Relaxed surfaces of Ca4LaBiTa2O12 (P21)

Miller indices refer to the conventional cell with roughly a = 5.6 Å, b = 5.9 Å, c = 16.3 Å, beta = 90.5°. A slab's termination, or an adsorbate's site, needn't be the most stable one. Unless it was free, the lattice is the bulk crystal's, which may come from another functional.

A (001) slab (2 Bi, 8 Ca, 2 La, 24 O and 4 Ta atoms), relaxed in r2SCAN:
40
Lattice="5.6325 0 0 0 5.9161 0 0 0 31.8473" pbc="T T F"
Bi 0.833 5.891 7.707
O 2.856 5.876 8.227
O 5.484 1.349 8.924
O 0.014 4.682 9.191
Ta 4.008 0.001 9.899
Ca 1.295 2.905 9.883
O 2.746 1.303 10.53
O 3.116 4.4 10.586
O 4.939 0.411 11.574
Ca 1.432 5.651 11.869
Ca 4.02 2.658 11.988
O 0.64 3.333 12.006
O 2.215 1.286 13.457
O 2.92 4.007 13.556
Ca 4.141 0.017 13.754
Ta 1.266 2.991 13.816
O 5.272 1.924 14.298
O 0.264 4.632 14.436
O 1.82 2.758 15.806
La 1.236 0.355 15.938
La 4.134 3.313 15.91
O 3.55 5.716 16.041
O 5.106 1.674 17.411
O 0.098 4.882 17.549
Ta 4.104 0.033 18.031
Ca 1.229 2.975 18.093
O 2.45 1.049 18.292
O 3.155 4.245 18.39
O 4.73 0.375 19.841
Ca 1.35 5.616 19.86
Ca 3.938 2.693 19.978
O 0.431 3.369 20.274
O 2.254 1.442 21.261
O 2.624 4.261 21.317
Ta 1.362 2.959 21.948
Ca 4.075 5.863 21.964
O 5.356 1.724 22.657
O 5.518 4.307 22.923
O 2.514 2.918 23.62
Bi 4.538 2.933 24.141
